Relaxed surfaces of LuNaTi2O6 (Pmc21)

Miller indices refer to the conventional cell with roughly a = 7.5 Å, b = 5.2 Å, c = 5.5 Å. A slab's termination, or an adsorbate's site, needn't be the most stable one. Unless it was free, the lattice is the bulk crystal's, which may come from another functional.

A (100) slab (8 Lu, 8 Na, 48 O and 16 Ti atoms), relaxed in r2SCAN:
80
Lattice="5.4293 0 0 0 10.4954 0 0 0 30.4802" pbc="T T F"
Na 5.302 6.649 7.492
Na 2.588 9.094 7.492
O 2.945 6.896 7.555
O 0.231 8.847 7.555
O 1.084 0.407 9.243
O 3.799 4.841 9.243
O 1.013 5.525 9.182
Ti 2.804 6.479 9.2
Ti 0.089 9.264 9.2
O 3.728 10.218 9.182
Ti 2.755 1.17 9.689
Ti 0.04 4.078 9.689
O 4.306 7.64 9.921
O 1.592 8.103 9.921
O 4.245 2.388 10.041
O 1.53 2.86 10.041
Lu 0.391 6.771 11.329
Lu 3.106 8.972 11.329
O 2.536 0.679 11.423
Lu 0.317 1.381 11.43
Lu 3.032 3.867 11.43
O 5.251 4.568 11.423
O 2.51 5.998 11.438
O 5.225 9.745 11.438
O 4.259 2.385 12.825
O 1.544 2.862 12.825
O 4.282 7.609 12.804
O 1.567 8.135 12.804
Ti 2.796 6.458 13.316
Ti 0.081 9.285 13.316
O 1.038 0.347 13.539
Ti 2.799 1.265 13.49
Ti 0.085 3.983 13.49
O 3.752 4.901 13.539
O 1.043 5.547 13.572
O 3.757 10.197 13.572
Na 5.28 6.56 15.204
O 2.861 6.937 15.218
O 0.146 8.806 15.218
Na 2.565 9.183 15.204
Na 5.28 1.313 15.276
O 2.861 1.69 15.262
O 0.146 3.558 15.262
Na 2.565 3.935 15.276
O 1.043 0.299 16.908
O 3.757 4.949 16.908
O 1.038 5.595 16.941
O 3.752 10.148 16.941
Ti 2.799 6.512 16.99
Ti 0.085 9.231 16.99
Ti 2.796 1.21 17.164
Ti 0.081 4.037 17.164
O 4.282 2.361 17.676
O 1.567 2.887 17.676
O 4.259 7.633 17.655
O 1.544 8.11 17.655
O 2.51 0.75 19.043
O 5.225 4.497 19.043
O 2.536 5.927 19.057
Lu 0.317 6.628 19.05
Lu 3.032 9.115 19.05
O 5.251 9.816 19.057
Lu 0.391 1.524 19.151
Lu 3.106 3.724 19.151
O 4.245 7.636 20.439
O 1.53 8.107 20.439
O 4.306 2.393 20.559
O 1.592 2.855 20.559
Ti 2.755 6.417 20.791
Ti 0.04 9.326 20.791
O 1.084 5.655 21.237
O 3.799 10.089 21.237
O 1.013 0.277 21.298
Ti 2.804 1.231 21.28
Ti 0.089 4.017 21.28
O 3.728 4.97 21.298
O 2.945 1.648 22.925
O 0.231 3.6 22.925
Na 5.302 1.401 22.988
Na 2.588 3.846 22.988
